Relaxed structures from a DFT study of interstitial H in Ta2O5 (C2/c)

They can include metastable forms and reference structures, such as a clean host or a free molecule. Learned potentials proposed many of the starting structures, and made any amorphous part.

A periodic cell (HO50Ta20, charge +1), relaxed in HSE06:
71
Lattice="6.4114 -7.3006 0.0282 -7.7548 -2.4335 5.341 -5.068 -7.3006 -5.3974" pbc="T T T"
Ta -0.768 -13.399 -4.115
O -5.399 -6.769 -4.059
Ta -3.623 -10.963 -3.964
Ta -3.62 -6.085 -3.967
O -1.786 -14.944 -3.383
O -1.778 -10.071 -3.378
O 2.13 -11.91 -2.778
O -4.283 -9.471 -2.836
O -7.187 -9.983 -2.607
O -0.784 -7.553 -2.569
O -0.756 -12.441 -2.545
O -3.268 -11.828 -2.032
O 3.133 -9.374 -2.012
O -3.28 -6.959 -2.025
Ta -7.837 -8.501 -1.466
O -6.054 -12.673 -1.362
Ta -1.439 -10.919 -1.445
O -6.062 -7.773 -1.366
Ta -1.445 -6.072 -1.44
Ta -4.271 -13.368 -1.282
Ta 2.164 -10.86 -1.276
O 0.351 -10.272 -1.338
Ta -4.282 -8.502 -1.288
O 0.334 -5.394 -1.328
Ta 2.092 -6.12 -1.208
H -5.663 -5.724 -0.849
O -2.447 -14.26 -0.695
O -8.858 -11.827 -0.724
O -2.456 -9.383 -0.689
O 3.961 -6.956 -0.659
O -2.5 -4.536 -0.684
O -4.963 -9.985 -0.168
O -5.06 -5.242 -0.241
O -4.947 -14.847 -0.143
O 1.456 -7.604 -0.118
O 1.467 -2.699 -0.126
O -7.866 -14.332 0.096
O -1.452 -11.906 0.102
O -7.857 -9.467 0.083
O -1.463 -7.031 0.119
O -1.487 -2.176 0.099
O -10.358 -10.064 0.63
O -3.943 -12.491 0.663
O -3.966 -7.636 0.675
O 2.459 -5.213 0.694
O -3.993 -2.83 0.658
Ta -8.519 -10.958 1.219
Ta -2.113 -8.52 1.249
Ta -8.542 -6.076 1.222
Ta -2.11 -3.666 1.244
O -6.74 -11.632 1.314
O -6.732 -6.758 1.312
O -0.336 -4.341 1.334
Ta -4.967 -10.935 1.388
O -0.34 -9.211 1.355
Ta 1.437 -8.551 1.466
Ta -4.965 -6.169 1.56
O -3.128 -10.061 1.996
O -9.538 -7.621 1.969
O -3.152 -5.207 1.982
O -5.625 -9.467 2.545
O -5.622 -4.59 2.528
O 0.783 -7.046 2.567
O -2.135 -7.543 2.802
O -8.534 -5.109 2.772
O -4.614 -2.096 3.345
O -4.642 -6.97 3.35
Ta -2.757 -10.909 3.932
O -0.99 -10.243 4.044
Ta -2.741 -6.059 3.954
Ta -5.624 -3.635 4.108

A periodic cell (HO50Ta20, charge -1), relaxed in HSE06:
71
Lattice="6.4114 -7.3006 0.0282 -7.7548 -2.4335 5.341 -5.068 -7.3006 -5.3974" pbc="T T T"
Ta -0.787 -13.451 -4.138
Ta -3.643 -10.963 -3.97
O -5.412 -6.797 -4.042
Ta -3.642 -6.086 -3.963
O -1.799 -10.101 -3.365
O -1.814 -14.929 -3.322
O 2.119 -11.919 -2.778
O -4.271 -9.471 -2.819
O -0.809 -12.445 -2.589
O -7.189 -9.915 -2.58
O -0.788 -7.559 -2.574
O -3.324 -11.818 -2.026
O 3.102 -9.405 -1.993
O -3.284 -6.965 -2.015
Ta -1.445 -10.96 -1.456
O -6.053 -7.803 -1.387
Ta -1.443 -6.064 -1.429
Ta -4.39 -13.311 -1.305
O -6.157 -12.619 -1.349
O 0.325 -10.278 -1.335
Ta -4.298 -8.495 -1.267
Ta -7.88 -8.412 -1.339
O 0.342 -5.431 -1.302
Ta 2.12 -10.947 -1.225
Ta 2.139 -6.114 -1.239
O -2.626 -14.178 -0.798
O -8.932 -11.902 -0.679
O -2.451 -9.425 -0.677
O 3.949 -6.991 -0.654
O -2.464 -4.536 -0.688
O -5.009 -14.838 -0.136
O -4.971 -9.992 -0.133
O 1.463 -7.58 -0.084
O -4.968 -5.134 -0.141
O 1.413 -2.683 -0.115
O -7.875 -9.693 -0.001
O -7.852 -14.361 0.122
O -1.436 -11.981 0.074
O -1.456 -7.053 0.111
O -1.46 -2.184 0.103
H -7.562 -7.7 0.335
O -3.978 -12.507 0.639
O -10.375 -10.064 0.66
O -3.94 -7.638 0.668
O 2.451 -5.204 0.693
O -3.967 -2.769 0.687
Ta -8.475 -6.228 1.077
Ta -8.514 -11.004 1.24
Ta -2.122 -8.531 1.25
Ta -2.124 -3.592 1.305
O -6.742 -11.689 1.361
Ta -4.962 -10.994 1.402
O -0.342 -9.217 1.355
O -0.351 -4.33 1.37
Ta 1.43 -8.518 1.49
Ta -4.902 -6.043 1.453
O -6.649 -6.608 1.612
O -9.548 -7.658 1.946
O -3.141 -10.075 1.992
O -3.1 -5.182 2.03
O -5.641 -9.489 2.54
O 0.697 -7.013 2.551
O -5.527 -4.495 2.551
O -8.574 -5.173 2.709
O -2.126 -7.558 2.803
O -4.605 -6.98 3.374
O -4.641 -2.031 3.407
Ta -2.744 -11.054 3.846
O -1.013 -10.265 4.014
Ta -2.828 -6.1 3.972
Ta -5.632 -3.603 4.126

A periodic cell (HO50Ta20, net moment 1 μB), relaxed in HSE06:
71
Lattice="6.4114 -7.3006 0.0282 -7.7548 -2.4335 5.341 -5.068 -7.3006 -5.3974" pbc="T T T"
Ta -0.761 -13.387 -4.137
Ta -3.617 -10.961 -3.962
O -5.401 -6.777 -4.049
Ta -3.622 -6.085 -3.959
O -1.781 -14.937 -3.379
O -1.778 -10.064 -3.382
O 2.119 -11.907 -2.783
O -4.281 -9.469 -2.828
O -0.765 -12.437 -2.554
O -7.175 -9.966 -2.602
O -0.776 -7.551 -2.569
O -3.275 -11.826 -2.031
O 3.121 -9.384 -2.011
O -3.282 -6.962 -2.023
Ta -7.835 -8.493 -1.47
O -6.057 -12.681 -1.357
Ta -1.444 -10.925 -1.447
O -6.06 -7.77 -1.36
Ta -1.446 -6.066 -1.445
Ta -4.285 -13.364 -1.273
Ta 2.149 -10.878 -1.264
O 0.347 -10.264 -1.344
Ta -4.28 -8.501 -1.275
O 0.329 -5.38 -1.327
Ta 2.1 -6.088 -1.235
H -5.695 -5.731 -0.86
O -2.456 -14.258 -0.698
O -8.858 -11.819 -0.718
O -2.452 -9.383 -0.697
O 3.967 -6.958 -0.657
O -2.5 -4.54 -0.679
O -5.077 -5.251 -0.268
O -4.966 -9.985 -0.166
O -4.949 -14.859 -0.144
O 1.472 -7.582 -0.11
O 1.466 -2.692 -0.118
O -7.843 -14.324 0.107
O -1.466 -11.89 0.101
O -7.861 -9.46 0.083
O -1.45 -7.037 0.111
O -1.487 -2.178 0.092
O -10.357 -10.063 0.639
O -3.97 -12.493 0.657
O -3.934 -7.654 0.67
O 2.456 -5.208 0.705
O -3.994 -2.829 0.66
Ta -8.523 -10.954 1.215
Ta -2.104 -8.519 1.246
Ta -8.519 -6.097 1.217
O -6.745 -11.629 1.307
O -0.327 -9.213 1.346
O -6.781 -6.758 1.309
O -0.329 -4.337 1.335
Ta -2.106 -3.665 1.253
Ta -4.965 -10.948 1.388
Ta 1.447 -8.534 1.458
Ta -4.942 -6.181 1.557
O -3.128 -10.06 1.991
O -9.559 -7.638 1.98
O -3.089 -5.188 1.997
O -5.625 -9.475 2.541
O 0.78 -7.045 2.571
O -5.616 -4.604 2.553
O -2.115 -7.547 2.798
O -8.536 -5.098 2.769
O -4.61 -2.093 3.346
O -4.587 -6.992 3.441
Ta -2.759 -10.921 3.921
Ta -2.772 -6.06 3.937
O -0.992 -10.239 4.044
Ta -5.627 -3.63 4.103

A periodic cell (HO50Ta20, charge +1), relaxed in DD-RSH-CAM:
71
Lattice="6.4114 -7.3006 0.0282 -7.7548 -2.4335 5.341 -5.068 -7.3006 -5.3974" pbc="T T T"
Ta -0.774 -13.393 -4.123
O -5.4 -6.735 -4.061
Ta -3.62 -10.959 -3.956
Ta -3.618 -6.079 -3.959
O -1.784 -14.933 -3.375
O -1.777 -10.062 -3.371
O 2.144 -11.917 -2.764
O -4.269 -9.482 -2.815
O -0.772 -12.428 -2.568
O -7.204 -9.973 -2.63
O -0.8 -7.542 -2.591
O -3.269 -11.836 -2.04
O 3.128 -9.386 -2.02
O -3.282 -6.968 -2.033
Ta -1.441 -10.924 -1.454
Ta -7.838 -8.504 -1.476
O -6.051 -12.704 -1.361
O -6.061 -7.808 -1.367
Ta -1.453 -6.077 -1.45
Ta -4.261 -13.374 -1.274
Ta 2.169 -10.867 -1.27
O 0.351 -10.301 -1.339
Ta -4.277 -8.506 -1.28
O 0.332 -5.431 -1.327
Ta 2.093 -6.131 -1.197
H -5.641 -5.708 -0.812
O -2.446 -14.267 -0.69
O -8.857 -11.834 -0.719
O -2.455 -9.393 -0.682
O 3.962 -6.965 -0.652
O -2.5 -4.544 -0.678
O -5.045 -5.237 -0.225
O -4.931 -14.839 -0.126
O -4.948 -9.975 -0.147
O 1.471 -7.598 -0.099
O 1.483 -2.69 -0.105
O -7.882 -14.34 0.073
O -1.463 -11.916 0.081
O -7.873 -9.477 0.061
O -1.48 -7.04 0.099
O -1.503 -2.186 0.077
O -10.359 -10.056 0.622
O -3.943 -12.483 0.656
O -3.967 -7.63 0.671
O 2.456 -5.206 0.686
O -3.995 -2.822 0.65
Ta -8.524 -10.953 1.21
Ta -2.122 -8.514 1.241
Ta -8.546 -6.071 1.214
Ta -2.118 -3.661 1.233
O -6.74 -11.599 1.312
O -6.732 -6.728 1.318
O -0.337 -4.307 1.332
Ta -4.962 -10.932 1.396
O -0.342 -9.177 1.355
Ta 1.44 -8.55 1.475
Ta -4.96 -6.168 1.573
O -3.127 -10.052 2.004
O -9.537 -7.612 1.975
O -3.15 -5.198 1.989
O -5.611 -9.479 2.565
O 0.798 -7.055 2.585
O -5.609 -4.601 2.551
O -2.15 -7.533 2.784
O -8.55 -5.099 2.752
O -4.646 -6.981 3.34
O -4.616 -2.104 3.336
Ta -2.761 -10.912 3.924
Ta -2.741 -6.06 3.945
O -0.99 -10.276 4.046
Ta -5.618 -3.639 4.118

A periodic cell (HO50Ta20, charge -1), relaxed in DD-RSH-CAM:
71
Lattice="6.4114 -7.3006 0.0282 -7.7548 -2.4335 5.341 -5.068 -7.3006 -5.3974" pbc="T T T"
Ta -0.791 -13.445 -4.144
Ta -3.638 -10.958 -3.962
O -5.415 -6.765 -4.042
Ta -3.639 -6.081 -3.957
O -1.797 -10.092 -3.357
O -1.814 -14.918 -3.313
O 2.132 -11.927 -2.76
O -4.256 -9.48 -2.8
O -0.823 -12.436 -2.606
O -7.207 -9.907 -2.597
O -0.802 -7.549 -2.594
O -3.324 -11.827 -2.032
O 3.103 -9.416 -2.001
O -3.286 -6.974 -2.021
Ta -1.447 -10.964 -1.463
O -6.051 -7.835 -1.389
Ta -1.449 -6.068 -1.437
Ta -4.384 -13.317 -1.296
O -6.156 -12.657 -1.349
O 0.325 -10.31 -1.334
Ta -4.294 -8.499 -1.259
Ta -7.883 -8.412 -1.338
O 0.34 -5.461 -1.308
Ta 2.125 -10.952 -1.218
Ta 2.141 -6.116 -1.23
O -2.636 -14.187 -0.79
O -8.928 -11.91 -0.671
O -2.45 -9.436 -0.67
O -2.462 -4.543 -0.684
O 3.945 -6.995 -0.646
O -5 -14.831 -0.118
O -4.957 -9.982 -0.114
O 1.477 -7.569 -0.064
O -4.949 -5.124 -0.122
O 1.431 -2.673 -0.095
O -7.896 -9.698 -0.016
O -7.868 -14.371 0.101
O -1.451 -11.997 0.053
O -1.472 -7.063 0.09
O -1.476 -2.194 0.084
H -7.559 -7.7 0.333
O -3.98 -12.498 0.633
O -10.379 -10.055 0.653
O -3.94 -7.631 0.662
O 2.449 -5.194 0.687
O -3.967 -2.76 0.682
Ta -8.474 -6.232 1.071
Ta -8.519 -10.999 1.232
Ta -2.126 -8.526 1.244
Ta -2.128 -3.589 1.3
O -6.742 -11.654 1.36
Ta -4.959 -10.988 1.408
O -0.341 -9.185 1.356
O -0.349 -4.296 1.37
Ta 1.435 -8.512 1.499
Ta -4.895 -6.039 1.46
O -6.646 -6.575 1.597
O -3.138 -10.07 1.999
O -9.551 -7.651 1.952
O -3.099 -5.174 2.035
O -5.625 -9.498 2.562
O 0.709 -7.019 2.567
O -5.508 -4.505 2.572
O -8.589 -5.167 2.691
O -2.142 -7.551 2.784
O -4.607 -6.986 3.368
O -4.643 -2.036 3.401
Ta -2.748 -11.057 3.84
O -1.009 -10.303 4.011
Ta -2.832 -6.103 3.963
Ta -5.624 -3.607 4.134

A periodic cell (HO50Ta20, net moment 1 μB), relaxed in DD-RSH-CAM:
71
Lattice="6.4114 -7.3006 0.0282 -7.7548 -2.4335 5.341 -5.068 -7.3006 -5.3974" pbc="T T T"
Ta -0.766 -13.385 -4.139
Ta -3.613 -10.958 -3.954
O -5.398 -6.742 -4.047
Ta -3.612 -6.077 -3.952
O -1.781 -14.929 -3.368
O -1.776 -10.058 -3.374
O 2.138 -11.908 -2.772
O -4.265 -9.48 -2.807
O -0.778 -12.43 -2.568
O -7.191 -9.954 -2.625
O -0.794 -7.542 -2.587
O -3.276 -11.833 -2.038
O 3.116 -9.39 -2.017
O -3.281 -6.968 -2.029
Ta -1.447 -10.93 -1.453
Ta -7.84 -8.494 -1.476
Ta -1.449 -6.071 -1.451
O -6.062 -12.722 -1.358
O -6.06 -7.805 -1.36
Ta -4.283 -13.366 -1.266
Ta 2.154 -10.881 -1.26
O 0.347 -10.293 -1.345
Ta -4.275 -8.503 -1.27
O 0.33 -5.418 -1.328
Ta 2.105 -6.097 -1.225
H -5.686 -5.708 -0.852
O -2.453 -14.264 -0.689
O -8.857 -11.829 -0.708
O -2.451 -9.393 -0.691
O -2.503 -4.55 -0.671
O 3.967 -6.967 -0.647
O -5.074 -5.249 -0.274
O -4.93 -14.851 -0.128
O -4.952 -9.972 -0.145
O 1.488 -7.577 -0.09
O 1.481 -2.681 -0.097
O -7.86 -14.334 0.093
O -1.481 -11.898 0.084
O -7.877 -9.471 0.063
O -1.461 -7.046 0.093
O -1.5 -2.187 0.071
O -3.976 -12.479 0.644
O -10.358 -10.055 0.633
O -3.927 -7.644 0.658
O 2.456 -5.202 0.7
O -3.995 -2.824 0.654
Ta -8.527 -10.95 1.21
Ta -2.112 -8.516 1.239
Ta -8.519 -6.096 1.208
Ta -2.113 -3.661 1.246
O -6.744 -11.595 1.309
O -0.328 -9.181 1.346
O -6.789 -6.726 1.313
O -0.329 -4.303 1.334
Ta -4.96 -10.943 1.394
Ta 1.45 -8.532 1.468
Ta -4.929 -6.167 1.547
O -3.128 -10.051 1.997
O -9.554 -7.629 1.987
O -3.08 -5.177 2.012
O -5.611 -9.482 2.561
O 0.797 -7.056 2.591
O -5.602 -4.617 2.575
O -8.558 -5.091 2.749
O -2.134 -7.541 2.78
O -4.611 -2.103 3.339
O -4.593 -7.004 3.431
Ta -2.762 -10.926 3.913
Ta -2.783 -6.069 3.932
O -0.992 -10.271 4.043
Ta -5.621 -3.637 4.109
